Relaxed structures: Pnma BaSi2O5(100) on F-43m AlP(111)A

3 cells of BaSi2O5(100) on 8 of AlP(111)A, with [010] along [10-1]; the film is strained by +0.9% and −2.6% in the plane and +1.0% along its normal. The learned potential PET-MAD placed the film on the substrate, for up to three pairs of terminations. DFT then relaxed up to 6 Å on each side of the interface, with the rest of the substrate held and the rest of the film rigid, and the same atoms of each slab alone.

The interface (56 Al, 18 Ba, 90 O, 56 P and 36 Si atoms), relaxed in r2SCAN+rVV10:
256
Lattice="7.7267 0 0 0 13.383 0 0 0 56" pbc="T T F"
Al 1.93 1.121 7.363
Al 5.793 7.813 7.363
P 1.929 5.578 8.089
P 5.792 12.269 8.089
P 0.089 2.178 8.257
P 3.769 2.177 8.26
P 5.794 5.691 8.258
P 3.953 8.87 8.257
P 7.632 8.869 8.26
P 1.931 12.382 8.258
Al 5.791 3.353 8.78
Al 1.928 10.044 8.78
Al 1.93 3.514 9.136
Al 0.143 6.61 9.137
Al 3.718 6.61 9.134
Al 5.793 10.206 9.136
Al 4.007 13.301 9.137
Al 7.581 13.302 9.134
P 5.795 3.346 11.249
P 1.932 10.038 11.249
P 1.932 3.352 11.475
P 0.006 6.689 11.475
P 3.858 6.688 11.474
P 5.796 10.043 11.475
P 3.869 13.38 11.475
P 7.721 13.38 11.474
Al 1.932 1.115 12.198
Al 5.795 1.115 12.198
Al 0 4.461 12.198
Al 3.863 4.461 12.198
Al 1.932 7.807 12.198
Al 5.795 7.807 12.198
Al 0 11.152 12.198
Al 3.863 11.152 12.198
P 1.932 1.115 14.564
P 5.795 1.115 14.564
P 0 4.461 14.564
P 3.863 4.461 14.564
P 1.932 7.807 14.564
P 5.795 7.807 14.564
P 0 11.152 14.564
P 3.863 11.152 14.564
Al 0 2.231 15.353
Al 3.863 2.231 15.353
Al 1.932 5.576 15.353
Al 5.795 5.576 15.353
Al 0 8.922 15.353
Al 3.863 8.922 15.353
Al 1.932 12.268 15.353
Al 5.795 12.268 15.353
P 0 2.231 17.719
P 3.863 2.231 17.719
P 1.932 5.576 17.719
P 5.795 5.576 17.719
P 0 8.922 17.719
P 3.863 8.922 17.719
P 1.932 12.268 17.719
P 5.795 12.268 17.719
Al 0 0 18.507
Al 3.863 0 18.507
Al 1.932 3.346 18.507
Al 5.795 3.346 18.507
Al 0 6.691 18.507
Al 3.863 6.691 18.507
Al 1.932 10.037 18.507
Al 5.795 10.037 18.507
P 0 0 20.873
P 3.863 0 20.873
P 1.932 3.346 20.873
P 5.795 3.346 20.873
P 0 6.691 20.873
P 3.863 6.691 20.873
P 1.932 10.037 20.873
P 5.795 10.037 20.873
Al 1.932 1.115 21.662
Al 5.795 1.115 21.662
Al 0 4.461 21.662
Al 3.863 4.461 21.662
Al 1.932 7.807 21.662
Al 5.795 7.807 21.662
Al 0 11.152 21.662
Al 3.863 11.152 21.662
P 1.922 1.072 24.005
P 5.798 1.098 24.01
P 0.013 4.481 24.008
P 3.866 4.465 24.015
P 5.76 7.865 24.048
P 0.016 11.188 24.017
P 1.96 7.798 24.09
P 3.858 11.12 24.061
Al 3.838 2.213 24.702
Al 0.02 2.231 24.762
Al 5.785 5.627 24.785
Al 0.007 8.97 24.763
Al 5.796 12.246 24.836
Al 1.962 5.545 24.928
Al 1.942 12.247 24.896
Al 3.851 8.938 25.082
Al 5.862 3.449 26.968
Al 0.039 6.581 26.991
P 7.713 2.135 27.094
P 3.899 2.2 27.086
P 7.704 9.017 27.137
P 5.608 5.726 27.159
P 5.978 12.322 27.193
P 2.073 5.581 27.317
P 1.84 12.347 27.272
Al 3.924 13.251 27.353
P 3.854 8.787 27.472
Al 1.925 3.252 27.801
Al 2.038 10.119 28.021
Al 5.605 10.187 28.02
Ba 7.643 0.124 29.513
O 1.809 2.704 29.578
Ba 7.296 4.285 29.827
O 1.668 10.184 29.861
O 5.876 10.4 29.891
Ba 7.56 8.128 30.004
O 5.957 1.895 30.234
O 5.816 6.179 30.405
O 1.387 6.024 30.48
O 3.686 11.547 30.885
Si 2.251 2.568 31.114
Si 2.215 10.938 31.172
Si 5.219 11.116 31.181
O 3.765 3.028 31.4
O 3.616 7.282 31.545
Si 5.229 2.327 31.554
O 1.206 12.139 31.62
O 6.028 12.465 31.619
O 2.068 1.072 31.7
Si 2.146 6.615 31.71
Si 5.137 6.749 31.686
O 1.228 3.473 32.015
O 6.141 3.524 32.198
O 6.086 7.994 32.166
O 1.176 7.81 32.283
O 2.306 10.082 32.564
O 5.207 10.299 32.599
Si 1.419 13.355 32.735
O 5.088 1.22 32.758
O 2.309 5.62 33.003
O 5.162 5.792 33.015
Si 6.076 13.316 33.042
O 7.623 0.487 33.083
Si 6.031 9.107 33.339
Si 1.359 4.354 33.376
Si 1.391 8.996 33.361
Si 6.03 4.499 33.472
O 7.591 9.577 33.62
O 7.591 4.952 33.74
O 2.22 13.039 34.065
O 5.656 12.662 34.423
O 1.96 3.667 34.661
O 2.069 8.575 34.726
O 5.342 8.634 34.683
O 5.368 3.931 34.79
Ba 3.726 1.886 35.195
Ba 3.726 6.347 35.195
Ba 3.726 10.808 35.195
Ba 7.587 3.868 36.379
Ba 7.587 8.329 36.379
Ba 7.587 12.79 36.379
O 5.896 1.807 36.947
O 5.896 6.268 36.947
O 5.896 10.729 36.947
O 1.53 1.826 36.965
O 1.53 6.287 36.965
O 1.53 10.748 36.965
O 3.721 0.757 37.99
O 3.721 5.218 37.99
O 3.721 9.679 37.99
Si 2.18 1.242 38.282
Si 5.264 1.24 38.279
Si 2.18 5.703 38.282
Si 5.264 5.701 38.279
Si 2.18 10.164 38.282
Si 5.264 10.162 38.279
O 1.317 4.411 38.783
O 6.122 4.404 38.775
O 1.317 8.872 38.783
O 6.122 8.865 38.775
O 1.317 13.333 38.783
O 6.122 13.326 38.775
O 2.26 2.176 39.621
O 5.184 2.179 39.614
O 2.26 6.637 39.621
O 5.184 6.64 39.614
O 2.26 11.098 39.621
O 5.184 11.101 39.614
Si 1.402 3.473 40.119
Si 6.044 3.472 40.115
Si 1.402 7.934 40.119
Si 6.044 7.933 40.115
Si 1.402 12.395 40.119
Si 6.044 12.394 40.115
O 7.586 2.992 40.409
O 7.586 7.453 40.409
O 7.586 11.914 40.409
O 2.035 4.04 41.449
O 5.391 4.054 41.433
O 2.035 8.501 41.449
O 5.391 8.515 41.433
O 2.035 12.962 41.449
O 5.391 12.976 41.433
Ba 3.725 1.641 42.019
Ba 3.725 6.102 42.019
Ba 3.725 10.563 42.019
Ba 7.588 4.116 43.204
Ba 7.588 8.577 43.204
Ba 7.588 13.038 43.204
O 1.554 1.718 43.774
O 5.923 1.704 43.788
O 1.554 6.18 43.774
O 5.923 6.165 43.788
O 1.554 10.64 43.774
O 5.923 10.626 43.788
O 3.736 2.76 44.825
O 3.736 7.221 44.825
O 3.736 11.682 44.825
Si 2.181 2.296 45.1
Si 5.287 2.288 45.107
Si 5.287 6.749 45.107
Si 2.181 6.757 45.1
Si 2.181 11.218 45.1
Si 5.287 11.21 45.107
O 1.327 3.588 45.607
O 6.144 3.576 45.618
O 1.327 8.049 45.607
O 6.144 8.037 45.618
O 1.327 12.51 45.607
O 6.144 12.498 45.618
O 5.221 1.346 46.44
O 2.238 1.357 46.436
O 2.238 5.818 46.436
O 5.221 5.807 46.44
O 2.238 10.279 46.436
O 5.221 10.268 46.44
Si 1.397 0.042 46.969
Si 6.069 0.035 46.976
Si 1.397 4.503 46.969
Si 6.069 4.496 46.976
Si 1.397 8.964 46.969
Si 6.069 8.957 46.976
O 7.596 0.518 47.247
O 7.596 4.979 47.247
O 7.596 9.44 47.247
O 2.178 3.963 48.229
O 5.29 3.959 48.238
O 2.178 8.424 48.229
O 5.29 8.42 48.238
O 2.178 12.885 48.229
O 5.29 12.881 48.238
Ba 3.731 1.911 48.587
Ba 3.731 6.372 48.587
Ba 3.731 10.833 48.587

The strained slab of Pnma BaSi2O5(100) alone (18 Ba, 90 O and 36 Si atoms), relaxed in r2SCAN+rVV10:
144
Lattice="7.7267 0 0 0 13.383 0 0 0 32" pbc="T T F"
Ba 7.588 4.149 6.627
Ba 7.588 8.61 6.627
Ba 7.588 13.071 6.627
O 1.414 1.739 6.972
O 6.031 1.737 6.97
O 1.415 6.2 6.972
O 6.031 6.198 6.97
O 1.415 10.661 6.972
O 6.031 10.659 6.97
O 3.724 2.769 7.949
O 3.724 7.23 7.949
O 3.724 11.691 7.949
Si 2.198 2.282 8.232
Si 5.249 2.28 8.23
Si 2.198 6.743 8.232
Si 5.249 6.741 8.23
Si 2.198 11.204 8.232
Si 5.249 11.202 8.23
O 1.347 3.592 8.765
O 6.102 3.589 8.763
O 1.347 8.053 8.765
O 6.102 8.05 8.763
O 1.347 12.514 8.765
O 6.101 12.511 8.763
O 2.272 1.363 9.589
O 5.174 1.361 9.587
O 2.272 5.824 9.589
O 5.174 5.822 9.587
O 2.272 10.285 9.589
O 5.174 10.283 9.586
Si 1.412 0.075 10.098
Si 6.034 0.073 10.096
Si 1.412 4.536 10.098
Si 6.034 4.534 10.096
Si 1.412 8.997 10.098
Si 6.035 8.995 10.096
O 7.586 0.552 10.368
O 7.586 5.013 10.367
O 7.586 9.474 10.367
O 2.047 3.956 11.421
O 5.398 3.952 11.418
O 2.047 8.417 11.421
O 5.398 8.412 11.417
O 2.047 12.878 11.421
O 5.398 12.873 11.418
Ba 3.723 1.885 11.994
Ba 3.723 6.346 11.994
Ba 3.723 10.807 11.994
Ba 7.584 3.867 13.177
Ba 7.584 8.328 13.177
Ba 7.584 12.789 13.177
O 5.894 1.806 13.745
O 5.894 6.267 13.745
O 5.894 10.728 13.745
O 1.527 1.825 13.763
O 1.527 6.286 13.763
O 1.527 10.747 13.763
O 3.718 0.756 14.789
O 3.718 5.217 14.789
O 3.718 9.678 14.789
Si 2.177 1.241 15.081
Si 5.262 1.239 15.077
Si 2.177 5.702 15.081
Si 5.262 5.7 15.077
Si 2.177 10.163 15.081
Si 5.262 10.161 15.077
O 1.315 4.41 15.582
O 6.12 4.403 15.573
O 1.315 8.871 15.582
O 6.12 8.864 15.573
O 1.315 13.332 15.582
O 6.12 13.325 15.573
O 2.258 2.175 16.419
O 5.182 2.177 16.412
O 2.258 6.636 16.419
O 5.182 6.638 16.412
O 2.258 11.097 16.419
O 5.182 11.099 16.412
Si 1.4 3.472 16.917
Si 6.041 3.471 16.914
Si 1.4 7.933 16.917
Si 6.041 7.932 16.914
Si 1.4 12.394 16.917
Si 6.041 12.393 16.914
O 7.583 2.991 17.207
O 7.583 7.452 17.207
O 7.583 11.913 17.207
O 2.032 4.039 18.247
O 5.388 4.053 18.231
O 2.032 8.5 18.247
O 5.388 8.514 18.231
O 2.032 12.961 18.247
O 5.388 12.975 18.231
Ba 3.723 1.639 18.817
Ba 3.723 6.1 18.817
Ba 3.723 10.561 18.817
Ba 7.586 4.115 20.002
Ba 7.586 8.576 20.002
Ba 7.586 13.037 20.002
O 1.551 1.717 20.572
O 5.921 1.702 20.587
O 1.551 6.178 20.572
O 5.921 6.163 20.587
O 1.551 10.639 20.572
O 5.921 10.624 20.587
O 3.733 2.759 21.624
O 3.733 7.22 21.624
O 3.733 11.681 21.624
Si 2.179 2.295 21.898
Si 5.284 2.287 21.905
Si 5.284 6.748 21.905
Si 2.179 6.756 21.898
Si 2.179 11.217 21.898
Si 5.284 11.209 21.905
O 1.324 3.587 22.405
O 6.141 3.575 22.416
O 1.324 8.048 22.405
O 6.141 8.036 22.416
O 1.324 12.509 22.405
O 6.141 12.497 22.416
O 5.218 1.345 23.238
O 2.236 1.356 23.234
O 2.236 5.817 23.234
O 5.218 5.806 23.238
O 2.236 10.278 23.234
O 5.218 10.267 23.238
Si 1.395 0.04 23.767
Si 6.066 0.034 23.774
Si 1.395 4.501 23.767
Si 6.066 4.495 23.774
Si 1.395 8.962 23.767
Si 6.066 8.956 23.774
O 7.594 0.516 24.046
O 7.594 4.978 24.046
O 7.594 9.438 24.046
O 2.176 3.962 25.027
O 5.287 3.957 25.036
O 2.176 8.422 25.027
O 5.287 8.418 25.036
O 2.176 12.883 25.027
O 5.287 12.879 25.036
Ba 3.729 1.91 25.385
Ba 3.729 6.371 25.385
Ba 3.729 10.832 25.385

The interface (56 Al, 18 Ba, 90 O, 56 P and 36 Si atoms), relaxed in r2SCAN+rVV10:
256
Lattice="7.7267 0 0 0 13.383 0 0 0 57.6" pbc="T T F"
P 3.901 2.259 6.996
P 7.685 2.257 6.995
P 5.793 5.533 6.994
P 3.822 8.949 6.995
P 0.037 8.951 6.996
P 1.93 12.225 6.994
Al 0.399 0.234 7.988
Al 3.464 0.234 7.989
Al 1.93 2.893 7.988
Al 5.794 3.351 7.956
Al 4.262 6.926 7.988
Al 7.328 6.926 7.989
Al 5.794 9.584 7.988
Al 1.931 10.042 7.956
P 5.795 3.35 10.333
P 1.931 3.374 10.306
P 0.021 6.683 10.308
P 3.843 6.683 10.306
P 1.932 10.041 10.333
P 5.795 10.065 10.306
P 3.884 13.375 10.308
P 7.707 13.375 10.306
Al 1.932 1.119 11.101
Al 5.796 1.139 11.094
Al 3.88 4.456 11.095
Al 7.71 4.455 11.095
Al 1.932 7.83 11.094
Al 5.795 7.811 11.101
Al 0.017 11.147 11.095
Al 3.846 11.146 11.095
P 1.932 1.115 13.468
P 5.795 1.115 13.468
P 0 4.461 13.468
P 3.863 4.461 13.468
P 1.932 7.807 13.468
P 5.795 7.807 13.468
P 0 11.152 13.468
P 3.863 11.152 13.468
Al 0 2.231 14.256
Al 3.863 2.231 14.256
Al 1.932 5.576 14.256
Al 5.795 5.576 14.256
Al 0 8.922 14.256
Al 3.863 8.922 14.256
Al 1.932 12.268 14.256
Al 5.795 12.268 14.256
P 0 2.231 16.622
P 3.863 2.231 16.622
P 1.932 5.576 16.622
P 5.795 5.576 16.622
P 0 8.922 16.622
P 3.863 8.922 16.622
P 1.932 12.268 16.622
P 5.795 12.268 16.622
Al 0 0 17.411
Al 3.863 0 17.411
Al 1.932 3.346 17.411
Al 5.795 3.346 17.411
Al 0 6.691 17.411
Al 3.863 6.691 17.411
Al 1.932 10.037 17.411
Al 5.795 10.037 17.411
P 0 0 19.776
P 3.863 0 19.776
P 1.932 3.346 19.776
P 5.795 3.346 19.776
P 0 6.691 19.776
P 3.863 6.691 19.776
P 1.932 10.037 19.776
P 5.795 10.037 19.776
Al 1.932 1.115 20.565
Al 5.795 1.115 20.565
Al 0 4.461 20.565
Al 3.863 4.461 20.565
Al 1.932 7.807 20.565
Al 5.795 7.807 20.565
Al 0 11.152 20.565
Al 3.863 11.152 20.565
P 1.934 1.099 22.913
P 5.798 1.08 22.946
P 0.044 4.511 22.949
P 3.823 4.51 22.95
P 1.934 7.79 22.913
P 5.798 7.772 22.947
P 0.044 11.202 22.949
P 3.822 11.201 22.949
Al 0.012 2.257 23.617
Al 3.856 2.255 23.62
Al 0.013 8.948 23.619
Al 3.856 8.947 23.622
Al 5.797 5.511 23.78
Al 5.797 12.201 23.779
Al 1.934 5.644 23.915
Al 1.934 12.336 23.913
P 0.071 2.223 25.95
P 3.805 2.22 25.954
P 0.072 8.915 25.953
P 3.803 8.913 25.957
P 5.8 5.311 26.142
P 5.8 11.997 26.141
Al 1.938 3.466 26.402
Al 1.938 10.162 26.403
P 1.937 5.771 26.462
P 1.937 12.466 26.456
Al 5.802 2.965 26.909
Al 5.802 9.652 26.914
Al 4.201 0.127 27.012
Al 7.402 0.128 27.004
Al 4.198 6.821 27.018
Al 7.405 6.822 27.011
P 5.805 1.161 28.507
P 5.805 7.842 28.516
Ba 6.006 0.096 31.842
Ba 6.005 8.981 31.845
Ba 6.006 4.522 31.851
O 4.438 2.138 32.202
O 7.582 2.14 32.197
O 4.44 6.551 32.211
O 7.578 6.557 32.205
O 4.443 11.044 32.18
O 7.574 11.045 32.179
O 2.146 3.178 33.207
O 2.146 7.608 33.186
O 2.146 12.076 33.17
Si 0.62 11.586 33.448
Si 3.671 11.585 33.449
Si 0.621 2.675 33.471
Si 3.67 2.674 33.475
Si 0.622 7.115 33.467
Si 3.669 7.113 33.47
O 4.537 3.97 34.01
O 7.481 3.972 34.008
O 4.526 8.42 33.994
O 7.493 8.423 33.993
O 4.522 12.89 33.989
O 7.497 12.892 33.989
O 0.694 1.741 34.817
O 3.595 1.739 34.82
O 0.696 6.2 34.826
O 3.593 6.199 34.83
O 0.694 10.66 34.801
O 3.596 10.658 34.802
Si 4.457 0.449 35.323
Si 7.56 0.451 35.322
Si 4.46 4.916 35.34
Si 7.557 4.918 35.338
Si 4.458 9.374 35.32
Si 7.56 9.376 35.32
O 6.008 0.93 35.593
O 6.009 5.403 35.617
O 6.008 9.856 35.59
O 0.47 8.801 36.646
O 3.821 8.797 36.645
O 3.823 13.248 36.645
O 0.468 13.254 36.647
O 0.47 4.334 36.658
O 3.822 4.33 36.659
Ba 2.147 2.26 37.223
Ba 2.147 6.721 37.223
Ba 2.147 11.182 37.223
Ba 6.008 4.242 38.406
Ba 6.008 8.703 38.406
Ba 6.008 13.164 38.406
O 4.317 2.181 38.974
O 7.677 2.2 38.992
O 4.317 6.642 38.974
O 7.677 6.661 38.992
O 4.317 11.103 38.974
O 7.677 11.122 38.992
O 2.142 1.131 40.018
O 2.142 5.592 40.018
O 2.142 10.053 40.018
Si 0.601 1.616 40.309
Si 3.685 1.614 40.306
Si 0.601 6.077 40.309
Si 3.685 6.075 40.306
Si 0.601 10.538 40.309
Si 3.685 10.536 40.306
O 4.543 0.317 40.802
O 7.465 0.324 40.81
O 4.543 4.778 40.802
O 7.465 4.785 40.81
O 4.543 9.239 40.802
O 7.465 9.246 40.81
O 0.681 2.55 41.648
O 3.605 2.552 41.641
O 0.681 7.011 41.648
O 3.605 7.013 41.641
O 0.681 11.472 41.648
O 3.605 11.474 41.641
Si 4.465 3.846 42.143
Si 7.55 3.847 42.146
Si 4.465 8.307 42.143
Si 7.55 8.308 42.146
Si 4.465 12.768 42.143
Si 7.55 12.769 42.146
O 6.006 3.366 42.436
O 6.006 7.827 42.436
O 6.006 12.288 42.436
O 0.456 4.414 43.476
O 3.812 4.428 43.46
O 0.456 8.875 43.476
O 3.812 8.889 43.46
O 0.456 13.336 43.476
O 3.812 13.35 43.46
Ba 2.146 2.014 44.046
Ba 2.146 6.476 44.046
Ba 2.146 10.937 44.046
Ba 6.009 0.029 45.231
Ba 6.009 4.49 45.231
Ba 6.009 8.951 45.231
O 4.344 2.077 45.816
O 7.701 2.092 45.801
O 4.344 6.538 45.816
O 7.701 6.553 45.801
O 4.344 10.999 45.816
O 7.701 11.014 45.801
O 2.156 3.134 46.853
O 2.156 7.595 46.853
O 2.156 12.056 46.853
Si 0.602 2.67 47.127
Si 3.707 2.662 47.134
Si 0.602 7.131 47.127
Si 3.707 7.123 47.134
Si 0.602 11.592 47.127
Si 3.707 11.584 47.134
O 4.565 3.95 47.645
O 7.474 3.962 47.634
O 4.565 8.411 47.645
O 7.474 8.423 47.634
O 4.565 12.872 47.645
O 7.474 12.884 47.634
O 0.659 1.731 48.463
O 3.641 1.72 48.467
O 0.659 6.192 48.463
O 3.641 6.181 48.467
O 3.641 10.642 48.467
O 0.659 10.653 48.463
Si 4.489 0.409 49.003
Si 7.545 0.415 48.996
Si 4.489 4.87 49.003
Si 7.545 4.876 48.996
Si 4.489 9.331 49.003
Si 7.545 9.337 48.996
O 6.017 0.892 49.275
O 6.017 5.353 49.275
O 6.017 9.814 49.275
O 0.599 4.337 50.256
O 3.71 4.332 50.265
O 0.599 8.798 50.256
O 3.71 8.793 50.265
O 0.599 13.259 50.256
O 3.71 13.255 50.265
Ba 2.152 2.285 50.614
Ba 2.152 6.746 50.614
Ba 2.152 11.207 50.614
